Relaxed structures from a DFT study of Ti on Zr's site in free-standing monolayer 1T-ZrS2

They can include metastable forms and reference structures, such as a clean host or a free molecule. Learned potentials proposed many of the starting structures, and made any amorphous part.

A slab (S72TiZr35, charge -1, net moment 1 μB), relaxed in r2SCAN+rVV10:
108
Lattice="22.0701 0 0 -11.035 19.1132 0 0 0 19" pbc="T T F"
S 16.565 1.051 8.046
S 7.351 4.244 8.048
S 11.035 4.244 8.046
S 14.719 4.244 8.043
S 9.193 7.435 8.046
S 12.877 7.435 8.044
S 11.035 10.626 8.043
S 9.194 13.82 8.047
S 7.354 16.987 8.042
S 1.77 1.022 8.092
S 20.293 1.02 8.065
S 5.498 1.05 8.061
S 9.19 1.054 8.059
S 12.877 1.054 8.056
S 0.005 4.241 8.055
S 3.66 4.236 8.059
S 18.412 4.238 8.052
S -1.829 7.429 8.073
S 1.831 7.428 8.073
S 5.508 7.433 8.057
S 16.563 7.433 8.057
S -3.672 10.622 8.072
S -0.002 10.618 8.079
S 3.672 10.62 8.07
S 7.351 10.626 8.055
S 14.719 10.628 8.057
S -5.516 13.816 8.074
S -1.841 13.804 8.08
S 1.837 13.803 8.077
S 5.515 13.81 8.069
S 12.876 13.827 8.054
S -7.361 16.997 8.058
S -3.687 16.985 8.076
S -0.002 16.983 8.071
S 3.682 16.984 8.069
S 11.03 17.065 8.068
Ti -0.001 0.001 9.498
Zr 7.333 0 9.502
Zr 11.035 0 9.501
Zr 14.737 0 9.497
Zr 18.453 0.003 9.482
Zr -1.799 3.114 9.496
Zr 1.807 3.134 9.512
Zr 5.493 3.171 9.482
Zr 9.189 3.182 9.486
Zr 12.883 3.182 9.484
Zr 16.581 3.173 9.471
Zr -3.662 6.343 9.5
Zr -0.003 6.34 9.526
Zr 3.667 6.351 9.5
Zr 7.35 6.367 9.485
Zr 11.038 6.372 9.48
Zr 14.725 6.369 9.481
Zr -1.842 9.546 9.52
Zr 1.837 9.547 9.516
Zr -5.518 9.557 9.501
Zr 5.517 9.557 9.5
Zr 9.198 9.566 9.484
Zr 12.877 9.568 9.481
Zr -3.69 12.745 9.521
Zr -0.003 12.741 9.521
Zr 3.684 12.746 9.514
Zr -7.373 12.771 9.501
Zr 7.368 12.762 9.498
Zr 11.038 12.774 9.473
Zr -5.546 15.941 9.529
Zr -1.849 15.932 9.517
Zr 1.845 15.931 9.515
Zr 5.541 15.942 9.517
Zr -9.237 15.999 9.5
Zr 9.228 15.98 9.483
Zr -7.419 19.11 9.514
S 0.006 2.048 10.928
S 7.352 2.129 10.931
S 11.037 2.13 10.93
S 14.723 2.128 10.925
S 18.397 2.115 10.939
S -1.84 5.285 10.944
S 1.842 5.292 10.95
S 5.52 5.303 10.93
S 9.197 5.31 10.924
S 12.876 5.31 10.922
S 16.552 5.297 10.926
S -3.683 8.485 10.944
S 3.684 8.487 10.943
S 7.363 8.493 10.929
S 11.036 8.496 10.921
S 14.707 8.491 10.93
S -5.529 11.68 10.944
S 5.527 11.681 10.942
S 9.204 11.686 10.925
S 12.864 11.685 10.927
S -7.378 14.877 10.947
S 7.377 14.878 10.938
S 11.03 14.873 10.941
S -9.259 18.094 10.931
S -1.843 18.06 10.945
S 1.845 18.06 10.942
S 5.538 18.063 10.938
S 9.265 18.091 10.903
S 3.68 2.125 10.955
S 0.001 8.487 10.956
S -1.842 11.678 10.957
S 1.842 11.678 10.954
S -3.685 14.87 10.958
S 0 14.869 10.955
S 3.685 14.869 10.952
S -5.532 18.063 10.952

A slab (S72TiZr35, charge -1, net moment 1 μB), relaxed in HSE06:
108
Lattice="22.0655 0 0 -11.0328 19.1093 0 0 0 19" pbc="T T F"
S 16.547 1.056 8.039
S 11.031 4.243 8.05
S 14.712 4.246 8.042
S 9.19 7.432 8.049
S 12.875 7.433 8.044
S 11.033 10.618 8.041
S 9.188 13.801 8.038
S 7.34 16.978 8.036
S 1.792 1.036 8.121
S 20.256 1.043 8.051
S 5.499 1.051 8.084
S 9.188 1.053 8.068
S 12.87 1.053 8.059
S 0.017 4.242 8.087
S 3.66 4.237 8.085
S 7.351 4.244 8.059
S 18.409 4.245 8.062
S -1.824 7.431 8.089
S 1.829 7.428 8.092
S 5.506 7.431 8.068
S 16.562 7.435 8.065
S -3.668 10.622 8.087
S -0.002 10.615 8.095
S 3.668 10.616 8.08
S 7.346 10.619 8.058
S 14.72 10.626 8.064
S -5.51 13.814 8.088
S -1.841 13.8 8.095
S 1.833 13.798 8.086
S 5.507 13.802 8.071
S 12.88 13.82 8.06
S -7.351 17.003 8.086
S -3.686 16.98 8.091
S -0.005 16.978 8.08
S 3.673 16.978 8.071
S 11.03 17.02 8.051
Zr 9.226 15.972 9.45
Ti 0 0 9.499
Zr 7.334 0.001 9.508
Zr 11.033 0 9.501
Zr 14.732 -0.001 9.493
Zr 18.446 0.005 9.451
Zr -1.788 3.095 9.502
Zr 1.806 3.137 9.55
Zr 5.498 3.174 9.49
Zr 9.189 3.182 9.487
Zr 12.88 3.181 9.479
Zr 16.574 3.177 9.46
Zr -3.659 6.338 9.503
Zr -0.006 6.343 9.543
Zr 3.667 6.351 9.509
Zr 7.35 6.367 9.487
Zr 11.036 6.372 9.475
Zr 14.722 6.369 9.474
Zr -1.843 9.544 9.531
Zr 1.837 9.545 9.524
Zr -5.516 9.555 9.503
Zr 5.516 9.554 9.501
Zr 9.195 9.564 9.478
Zr 12.876 9.566 9.473
Zr -3.689 12.741 9.53
Zr -0.003 12.738 9.528
Zr 3.682 12.742 9.514
Zr -7.374 12.772 9.502
Zr 7.365 12.758 9.492
Zr 11.038 12.767 9.459
Zr -5.542 15.932 9.543
Zr -1.848 15.928 9.523
Zr 1.843 15.928 9.515
Zr 5.534 15.934 9.512
Zr -9.245 16.014 9.499
Zr -7.413 19.104 9.549
S 0.003 2.088 10.948
S 7.359 2.131 10.931
S 11.038 2.131 10.922
S 14.718 2.129 10.911
S 18.384 2.105 10.915
S -1.847 5.289 10.942
S 5.526 5.307 10.931
S 9.199 5.311 10.916
S 12.873 5.309 10.909
S 16.543 5.294 10.916
S -3.687 8.484 10.941
S 3.687 8.49 10.943
S 7.364 8.494 10.921
S 11.034 8.495 10.908
S 14.701 8.488 10.918
S -5.529 11.675 10.941
S 5.527 11.679 10.933
S 9.203 11.682 10.91
S 12.856 11.679 10.915
S -7.377 14.866 10.941
S 3.682 14.865 10.943
S 7.374 14.873 10.916
S 11.016 14.869 10.914
S -9.223 18.067 10.948
S -1.837 18.057 10.942
S 1.844 18.056 10.933
S 5.534 18.059 10.916
S 9.241 18.074 10.878
S 3.692 2.131 10.964
S 1.845 5.307 10.963
S 0.001 8.491 10.962
S -1.841 11.677 10.96
S 1.844 11.678 10.953
S -3.679 14.864 10.961
S 0.002 14.867 10.953
S -5.515 18.054 10.962

A slab (S72TiZr35, charge -2, net moment 2 μB), relaxed in r2SCAN+rVV10:
108
Lattice="22.0701 0 0 -11.035 19.1132 0 0 0 19" pbc="T T F"
S 16.573 1.048 8.044
S 9.188 1.053 8.05
S 0 4.249 8.036
S 3.662 4.24 8.042
S 7.349 4.242 8.042
S 11.034 4.242 8.043
S 14.718 4.243 8.042
S 18.407 4.24 8.041
S 5.51 7.433 8.046
S 9.192 7.434 8.045
S 12.876 7.434 8.042
S 1.767 1.03 8.064
S 5.493 1.047 8.052
S 20.3 1.029 8.058
S 12.878 1.053 8.052
S -1.835 7.432 8.056
S 1.832 7.432 8.06
S 16.558 7.435 8.052
S -3.677 10.623 8.067
S -0.002 10.62 8.068
S 3.674 10.622 8.065
S 7.354 10.626 8.056
S 11.034 10.625 8.052
S 14.715 10.627 8.059
S -5.522 13.814 8.071
S -1.843 13.806 8.073
S 1.838 13.806 8.067
S 5.518 13.814 8.07
S 9.197 13.824 8.058
S 12.872 13.828 8.065
S -7.371 16.988 8.062
S -3.692 16.982 8.071
S -0.003 16.982 8.067
S 3.688 16.982 8.068
S 7.367 16.987 8.056
S 11.033 17.066 8.096
Ti 0 0 9.501
Zr 3.594 0 9.504
Zr 7.323 0.001 9.501
Zr 11.035 0 9.499
Zr 14.748 -0.001 9.498
Zr 18.477 0 9.496
Zr 1.813 3.134 9.483
Zr 20.26 3.13 9.478
Zr 5.493 3.167 9.472
Zr 9.189 3.176 9.482
Zr 12.883 3.176 9.482
Zr 16.579 3.167 9.469
Zr 0 6.343 9.509
Zr -3.666 6.352 9.493
Zr 3.669 6.354 9.493
Zr 7.35 6.364 9.485
Zr 11.036 6.367 9.482
Zr 14.721 6.364 9.485
Zr -5.517 9.557 9.5
Zr -1.838 9.55 9.509
Zr 1.839 9.551 9.507
Zr 5.518 9.557 9.497
Zr 9.197 9.563 9.491
Zr 12.874 9.563 9.491
Zr -3.685 12.75 9.515
Zr 0 12.747 9.516
Zr 3.685 12.75 9.511
Zr -7.368 12.762 9.507
Zr 7.367 12.76 9.504
Zr 11.036 12.77 9.489
Zr -5.543 15.947 9.531
Zr -1.847 15.938 9.517
Zr 1.847 15.937 9.516
Zr 5.543 15.946 9.525
Zr -9.224 15.984 9.524
Zr 9.223 15.979 9.517
S 0.003 2.048 10.905
S 3.67 2.127 10.944
S 7.347 2.132 10.93
S 11.038 2.131 10.931
S 14.727 2.131 10.928
S 18.406 2.125 10.939
S -1.836 5.286 10.935
S 1.839 5.29 10.941
S 5.517 5.3 10.927
S 9.197 5.308 10.931
S 12.878 5.307 10.926
S 16.557 5.299 10.93
S -3.679 8.487 10.941
S 0.003 8.489 10.946
S 3.682 8.488 10.941
S 7.361 8.491 10.932
S 11.037 8.493 10.93
S 14.713 8.491 10.933
S -5.522 11.679 10.949
S 5.526 11.68 10.95
S 9.203 11.681 10.938
S 12.87 11.681 10.944
S -9.263 18.085 10.943
S -1.842 18.06 10.947
S 1.848 18.06 10.949
S 5.542 18.066 10.947
S 9.267 18.083 10.938
S -1.839 11.679 10.958
S 1.844 11.679 10.952
S -7.371 14.873 10.96
S -3.682 14.871 10.959
S 0.002 14.871 10.955
S 3.687 14.871 10.955
S 7.373 14.873 10.956
S 11.035 14.864 10.964
S -5.536 18.066 10.956

A slab (S72TiZr35, charge -2), relaxed in r2SCAN+rVV10:
108
Lattice="22.0701 0 0 -11.035 19.1132 0 0 0 19" pbc="T T F"
S 5.498 1.05 8.049
S 0 4.238 8.037
S 3.657 4.235 8.05
S 7.35 4.243 8.036
S 11.035 4.245 8.048
S 14.721 4.243 8.037
S 9.194 7.435 8.048
S 12.876 7.434 8.047
S 11.035 10.628 8.039
S -7.364 16.995 8.037
S 7.365 16.992 8.04
S 1.752 1.012 8.082
S 16.572 1.049 8.051
S 20.318 1.012 8.082
S 9.19 1.055 8.054
S 12.882 1.055 8.055
S 18.412 4.236 8.051
S -1.832 7.426 8.066
S 1.833 7.426 8.066
S 5.509 7.431 8.054
S 16.562 7.43 8.053
S -3.675 10.621 8.055
S 0 10.618 8.069
S 3.675 10.621 8.058
S 7.355 10.629 8.057
S 14.715 10.628 8.054
S -5.521 13.814 8.066
S -1.84 13.805 8.069
S 1.84 13.805 8.071
S 5.521 13.814 8.07
S 9.195 13.829 8.053
S 12.874 13.83 8.05
S -3.688 16.987 8.067
S 0.001 16.985 8.057
S 3.688 16.987 8.069
S 11.034 17.091 8.087
Ti 0.001 -0.001 9.501
Zr 3.619 -0.001 9.498
Zr 7.333 0 9.498
Zr 11.035 0 9.499
Zr 14.737 0 9.501
Zr 18.452 0.001 9.499
Zr -1.808 3.135 9.498
Zr 1.814 3.136 9.499
Zr 5.492 3.168 9.477
Zr 9.189 3.18 9.486
Zr 12.883 3.18 9.487
Zr 16.581 3.169 9.478
Zr -3.667 6.35 9.497
Zr 0 6.338 9.516
Zr 3.667 6.351 9.498
Zr 7.349 6.365 9.488
Zr 11.035 6.371 9.483
Zr 14.721 6.365 9.487
Zr -1.839 9.547 9.509
Zr 1.838 9.547 9.51
Zr -5.517 9.556 9.497
Zr 5.517 9.556 9.5
Zr 9.197 9.566 9.489
Zr 12.874 9.567 9.487
Zr -3.686 12.748 9.509
Zr 0 12.742 9.515
Zr 3.686 12.748 9.512
Zr -7.366 12.762 9.498
Zr 7.368 12.761 9.502
Zr 11.035 12.774 9.481
Zr -5.546 15.945 9.519
Zr -1.848 15.933 9.511
Zr 1.846 15.933 9.513
Zr 5.543 15.945 9.522
Zr -9.225 15.975 9.499
Zr 9.221 15.977 9.502
S 0 2.022 10.912
S 7.347 2.126 10.93
S 11.035 2.128 10.942
S 14.723 2.127 10.931
S -1.839 5.284 10.946
S 1.84 5.284 10.946
S 5.515 5.299 10.93
S 9.196 5.308 10.928
S 12.876 5.309 10.928
S 16.556 5.299 10.93
S -3.681 8.485 10.941
S 3.681 8.484 10.943
S 7.36 8.492 10.942
S 11.036 8.495 10.928
S 14.711 8.492 10.94
S -5.527 11.683 10.942
S -1.841 11.679 10.949
S 5.527 11.682 10.946
S 9.203 11.687 10.933
S 12.868 11.687 10.93
S -7.378 14.877 10.946
S 7.379 14.878 10.95
S -9.281 18.102 10.916
S -5.537 18.064 10.946
S -1.846 18.058 10.944
S 1.846 18.058 10.945
S 5.538 18.064 10.948
S 9.283 18.103 10.916
S 3.671 2.119 10.959
S 18.399 2.118 10.959
S 0 8.485 10.959
S 1.84 11.678 10.951
S -3.686 14.87 10.96
S -0.001 14.867 10.951
S 3.686 14.87 10.964
S 11.037 14.874 10.961

A slab (S72TiZr35, charge -2), relaxed in HSE06:
108
Lattice="22.0655 0 0 -11.0328 19.1093 0 0 0 19" pbc="T T F"
S 0 4.237 8.04
S 7.346 4.241 8.046
S 14.72 4.241 8.046
S 11.033 10.627 8.045
S -7.364 16.991 8.04
S 7.364 16.991 8.04
S 1.748 1.01 8.085
S 5.495 1.048 8.057
S 16.571 1.048 8.057
S 20.317 1.01 8.084
S 9.187 1.054 8.063
S 12.879 1.054 8.063
S 3.655 4.235 8.057
S 11.033 4.244 8.054
S 18.411 4.235 8.058
S -1.83 7.423 8.079
S 1.83 7.423 8.079
S 5.506 7.429 8.062
S 9.192 7.433 8.054
S 12.874 7.433 8.054
S 16.56 7.429 8.063
S -3.673 10.619 8.071
S 0 10.615 8.083
S 3.672 10.619 8.071
S 7.352 10.627 8.062
S 14.714 10.627 8.063
S -5.52 13.813 8.079
S -1.84 13.802 8.083
S 1.84 13.802 8.083
S 5.519 13.813 8.079
S 9.193 13.827 8.057
S 12.873 13.827 8.057
S -3.689 16.983 8.079
S 0 16.981 8.072
S 3.689 16.983 8.079
S 11.032 17.091 8.085
Ti 0 0.001 9.497
Zr 3.608 0 9.5
Zr 7.325 0 9.501
Zr 11.033 0 9.501
Zr 14.741 0 9.5
Zr 18.459 0 9.5
Zr -1.803 3.123 9.5
Zr 1.804 3.124 9.5
Zr 5.477 3.162 9.477
Zr 9.182 3.179 9.485
Zr 12.884 3.179 9.485
Zr 16.589 3.162 9.476
Zr -3.662 6.343 9.501
Zr 0 6.325 9.524
Zr 3.663 6.344 9.5
Zr 7.344 6.362 9.485
Zr 11.033 6.37 9.478
Zr 14.722 6.362 9.485
Zr -1.838 9.542 9.516
Zr 1.838 9.542 9.517
Zr -5.516 9.555 9.501
Zr 5.516 9.555 9.5
Zr 9.195 9.568 9.484
Zr 12.87 9.569 9.484
Zr -3.689 12.748 9.516
Zr 0 12.74 9.523
Zr 3.689 12.748 9.516
Zr -7.37 12.766 9.5
Zr 7.37 12.766 9.5
Zr 11.033 12.786 9.476
Zr -5.556 15.948 9.524
Zr -1.852 15.931 9.517
Zr 1.851 15.931 9.516
Zr 5.556 15.948 9.525
Zr -9.229 15.985 9.5
Zr 9.229 15.985 9.5
S 0 2.018 10.913
S 7.344 2.127 10.922
S 11.033 2.129 10.929
S 14.723 2.127 10.922
S -1.84 5.283 10.943
S 1.84 5.282 10.943
S 5.513 5.297 10.922
S 9.193 5.308 10.918
S 12.873 5.308 10.918
S 16.553 5.296 10.922
S -3.681 8.483 10.938
S 3.681 8.483 10.938
S 7.36 8.491 10.929
S 11.033 8.495 10.918
S 14.705 8.49 10.929
S -5.527 11.681 10.938
S -1.841 11.677 10.947
S 1.841 11.677 10.947
S 5.527 11.68 10.938
S 9.203 11.687 10.921
S 12.863 11.687 10.921
S -7.378 14.875 10.943
S 0 14.866 10.947
S 7.378 14.874 10.943
S -9.286 18.101 10.913
S -5.538 18.062 10.944
S -1.846 18.056 10.939
S 1.846 18.056 10.938
S 5.538 18.062 10.943
S 9.286 18.101 10.913
S 3.669 2.118 10.96
S 18.397 2.118 10.96
S 0 8.482 10.955
S -3.687 14.868 10.955
S 3.687 14.868 10.955
S 11.033 14.873 10.96

A slab (S72TiZr35, charge +1, net moment 1 μB), relaxed in HSE06:
108
Lattice="22.0655 0 0 -11.0328 19.1093 0 0 0 19" pbc="T T F"
S -0.134 4.318 7.947
S 3.715 4.253 7.88
S 1.827 0.887 7.951
S 5.548 1.031 8.003
S 7.35 4.227 8.042
S 18.256 4.309 8.05
S 5.512 7.418 8.043
S -1.9 7.469 8.021
S 1.862 7.463 7.984
S -3.698 10.623 8.043
S 0.018 10.642 8.021
S -1.812 13.81 8.044
S -7.342 16.884 8.023
S -3.649 16.963 8.038
S 9.225 1.049 8.066
S 12.923 1.061 8.117
S 11.036 4.236 8.093
S 14.704 4.241 8.145
S 9.189 7.414 8.081
S 12.857 7.417 8.112
S 16.49 7.449 8.071
S 3.704 10.637 8.055
S 7.362 10.609 8.087
S 11.029 10.588 8.1
S 14.69 10.593 8.074
S 12.878 13.736 8.072
S -5.511 13.771 8.053
S 1.88 13.822 8.075
S 5.558 13.836 8.11
S 9.205 13.792 8.135
S 11.049 16.845 8.056
S 0.042 16.989 8.079
S 3.744 17.007 8.132
S 16.701 1.03 8.271
S 7.417 17.122 8.262
S 20.634 1.18 8.637
Zr 1.88 3.166 9.082
Zr 5.512 3.128 9.437
Zr 0.033 6.43 9.36
Zr -1.82 9.597 9.434
Zr -7.395 19.053 9.373
Zr 14.716 0.004 9.549
Zr 9.183 3.165 9.493
Zr -2.042 3.539 9.491
Zr 7.332 6.342 9.486
Zr 3.673 6.367 9.456
Zr 11.003 6.36 9.533
Zr -3.768 6.527 9.502
Zr 9.181 9.528 9.523
Zr 12.85 9.539 9.549
Zr -5.542 9.6 9.506
Zr 1.851 9.58 9.456
Zr 5.527 9.55 9.495
Zr -7.334 12.703 9.507
Zr 3.699 12.739 9.517
Zr 7.385 12.732 9.545
Zr 11.026 12.7 9.542
Zr -3.653 12.751 9.464
Zr 0.022 12.761 9.479
Zr -9.115 15.794 9.518
Zr -5.477 15.913 9.474
Zr -1.81 15.925 9.493
Zr 1.873 15.931 9.527
Ti -10.767 18.681 9.471
Zr -3.694 19.082 9.465
Zr -0.004 19.098 9.518
Zr 12.844 3.186 9.552
Zr 16.482 3.186 9.636
Zr 14.665 6.374 9.573
Zr 5.563 15.901 9.567
Zr 9.248 15.921 9.638
Zr 7.357 19.065 9.912
S -0.307 1.824 10.341
S 3.521 2.142 10.738
S 1.787 5.161 10.727
S 7.302 2.106 10.9
S 5.462 5.259 10.875
S 9.156 5.282 10.937
S -1.824 5.447 10.943
S 3.651 8.447 10.892
S 0.008 8.492 10.859
S 7.331 8.457 10.934
S -3.661 8.55 10.936
S 5.512 11.646 10.946
S -5.485 11.682 10.94
S -1.818 11.681 10.899
S 1.847 11.669 10.917
S -7.297 14.823 10.949
S -3.651 14.851 10.915
S 0.019 14.858 10.933
S -9.084 17.969 10.949
S -5.515 18.035 10.876
S -1.836 18.04 10.925
S 11.003 2.113 10.956
S 14.678 2.12 11.019
S 18.401 2.276 11.044
S 12.843 5.304 10.987
S 16.55 5.376 10.981
S 11.013 8.473 10.97
S 14.716 8.511 10.968
S 9.198 11.642 10.976
S 12.895 11.657 10.962
S 7.365 14.823 11.007
S 11.107 14.802 10.991
S 3.699 14.858 10.968
S 1.857 18.047 10.967
S 9.372 17.98 11.025
S 5.499 18.021 11.12

A slab (S72TiZr35), relaxed in HSE06:
108
Lattice="22.0655 0 0 -11.0328 19.1093 0 0 0 19" pbc="T T F"
S 1.817 0.911 7.92
S 3.702 4.245 7.899
S 5.529 1.024 7.985
S 7.342 4.221 8.046
S -0.125 4.323 7.963
S 5.506 7.414 8.048
S -1.894 7.475 8.046
S 1.858 7.463 8.005
S 12.891 13.739 8.026
S 11.035 16.839 8.007
S -7.272 16.878 7.976
S 9.217 1.045 8.073
S 12.918 1.059 8.119
S 11.034 4.231 8.093
S 14.709 4.238 8.144
S 18.272 4.306 8.055
S 9.186 7.408 8.078
S 12.861 7.41 8.106
S 16.497 7.45 8.085
S -3.695 10.63 8.073
S 0.013 10.644 8.053
S 3.696 10.634 8.065
S 7.359 10.605 8.075
S 11.031 10.585 8.081
S 14.699 10.599 8.081
S -5.508 13.775 8.081
S -1.819 13.807 8.074
S 1.869 13.82 8.09
S 5.552 13.83 8.095
S 9.205 13.788 8.096
S -3.652 16.961 8.065
S 0.033 16.986 8.095
S 3.734 17.005 8.127
S 7.409 17.118 8.227
S 16.702 1.031 8.254
S 20.666 1.169 8.622
Zr 1.882 3.139 9.125
Zr 5.494 3.1 9.436
Zr 0.038 6.424 9.391
Zr -9.116 15.895 9.446
Ti -10.664 18.673 9.351
Zr -7.428 18.991 9.38
Zr 14.713 -0.002 9.539
Zr 9.172 3.156 9.49
Zr 12.842 3.182 9.55
Zr -2.023 3.524 9.489
Zr 7.329 6.336 9.489
Zr 3.672 6.358 9.472
Zr 11.001 6.363 9.529
Zr -3.764 6.532 9.514
Zr 5.529 9.547 9.497
Zr 9.191 9.541 9.512
Zr -5.552 9.63 9.525
Zr -1.827 9.601 9.472
Zr 1.848 9.582 9.48
Zr 12.855 9.553 9.523
Zr 3.7 12.744 9.521
Zr 7.394 12.732 9.529
Zr 11.053 12.739 9.509
Zr -7.368 12.76 9.52
Zr -3.675 12.765 9.509
Zr 0.009 12.769 9.513
Zr -5.523 15.919 9.528
Zr -1.842 15.93 9.52
Zr 1.864 15.932 9.54
Zr 5.573 15.902 9.547
Zr -3.735 19.077 9.47
Zr -0.026 19.09 9.528
Zr 16.49 3.181 9.627
Zr 14.671 6.379 9.572
Zr 9.265 15.911 9.596
Zr 7.376 19.05 9.874
S -0.281 1.789 10.34
S 3.519 2.123 10.757
S 1.792 5.17 10.755
S 7.293 2.105 10.905
S 5.466 5.251 10.88
S 9.157 5.28 10.936
S 3.661 8.449 10.904
S 0.011 8.493 10.888
S 7.337 8.46 10.929
S -1.815 11.682 10.935
S 1.857 11.673 10.936
S 5.523 11.65 10.94
S -5.532 18.039 10.907
S -1.844 18.049 10.946
S 9.427 17.991 10.946
S 11.001 2.116 10.958
S 14.686 2.116 11.013
S 18.415 2.254 11.028
S 12.843 5.302 10.984
S -1.822 5.427 10.956
S 16.55 5.365 10.983
S -3.664 8.543 10.96
S 11.017 8.477 10.959
S 14.703 8.512 10.97
S -5.499 11.683 10.969
S 9.207 11.651 10.951
S 12.878 11.665 10.953
S -7.319 14.838 10.957
S 7.378 14.827 10.985
S 11.109 14.808 10.959
S -3.645 14.852 10.96
S 0.025 14.864 10.956
S 3.711 14.861 10.965
S -9.164 17.995 10.992
S 1.864 18.052 10.972
S 5.52 18.021 11.101

A slab (S72TiZr35, charge -2, net moment 2 μB), relaxed in HSE06:
108
Lattice="22.0655 0 0 -11.0328 19.1093 0 0 0 19" pbc="T T F"
S 1.805 1.041 8.043
S 5.501 1.043 8.049
S 3.671 4.248 8.023
S 7.353 4.246 8.027
S 11.032 4.245 8.038
S 14.71 4.245 8.042
S 18.386 4.249 8.036
S -0.003 4.261 8.024
S 5.509 7.438 8.047
S 9.192 7.436 8.047
S 9.19 1.046 8.053
S 12.874 1.047 8.061
S 16.559 1.044 8.065
S 20.253 1.043 8.053
S -1.839 7.439 8.06
S 1.832 7.44 8.054
S 12.871 7.436 8.053
S 16.551 7.437 8.057
S -3.677 10.624 8.073
S -0.002 10.623 8.073
S 3.674 10.625 8.069
S 7.351 10.627 8.068
S 11.03 10.622 8.065
S 14.711 10.624 8.07
S -5.519 13.807 8.088
S -1.841 13.802 8.085
S 1.839 13.803 8.089
S 5.516 13.809 8.094
S 9.193 13.82 8.096
S 12.868 13.817 8.091
S -7.372 16.97 8.081
S -3.687 16.972 8.076
S 0 16.974 8.075
S 3.686 16.972 8.087
S 7.367 16.971 8.092
S 11.03 17.034 8.125
Zr 1.821 3.138 9.44
Zr 20.253 3.134 9.446
Zr 5.505 3.171 9.449
Ti 0 0 9.5
Zr 3.579 0.005 9.492
Zr 7.324 0.004 9.491
Zr 11.033 0 9.5
Zr 9.188 3.177 9.469
Zr 12.872 3.173 9.477
Zr 16.564 3.163 9.467
Zr -3.666 6.352 9.488
Zr 0.005 6.355 9.495
Zr 3.673 6.356 9.478
Zr 7.348 6.365 9.475
Zr 11.027 6.363 9.483
Zr 14.713 6.36 9.482
Zr -5.516 9.555 9.5
Zr -1.834 9.553 9.505
Zr 1.846 9.554 9.504
Zr 5.517 9.555 9.5
Zr 9.187 9.555 9.496
Zr 12.867 9.556 9.496
Zr -3.68 12.749 9.518
Zr 0.007 12.746 9.518
Zr 3.686 12.745 9.526
Zr -7.366 12.758 9.512
Zr 7.36 12.753 9.522
Zr 11.028 12.754 9.506
Zr -5.53 15.947 9.534
Zr -1.839 15.937 9.524
Zr 1.845 15.933 9.531
Zr 3.709 19.106 9.509
Zr 7.454 19.105 9.507
Zr 5.528 15.938 9.552
Zr -9.219 15.976 9.553
Zr 9.213 15.971 9.56
S 0.003 2.075 10.875
S 3.666 2.139 10.908
S 7.347 2.137 10.914
S 11.033 2.136 10.925
S 14.72 2.138 10.924
S 18.406 2.139 10.918
S -1.834 5.292 10.909
S 1.841 5.289 10.904
S 5.517 5.3 10.906
S 9.194 5.306 10.912
S 12.875 5.307 10.915
S 16.552 5.302 10.913
S -3.677 8.485 10.93
S 0.003 8.487 10.936
S 3.682 8.482 10.932
S 7.36 8.484 10.932
S 11.035 8.486 10.928
S 14.711 8.486 10.928
S -5.518 11.673 10.943
S -1.838 11.674 10.948
S 9.201 11.67 10.946
S 12.872 11.67 10.941
S -9.221 18.067 10.946
S -5.526 18.066 10.935
S -1.841 18.062 10.939
S 1.843 18.063 10.947
S 1.842 11.673 10.954
S 5.525 11.671 10.953
S 11.037 14.849 10.976
S -7.353 14.861 10.964
S -3.676 14.864 10.959
S 0.001 14.865 10.963
S 3.681 14.864 10.974
S 7.362 14.861 10.977
S 5.532 18.067 10.95
S 9.228 18.068 10.956
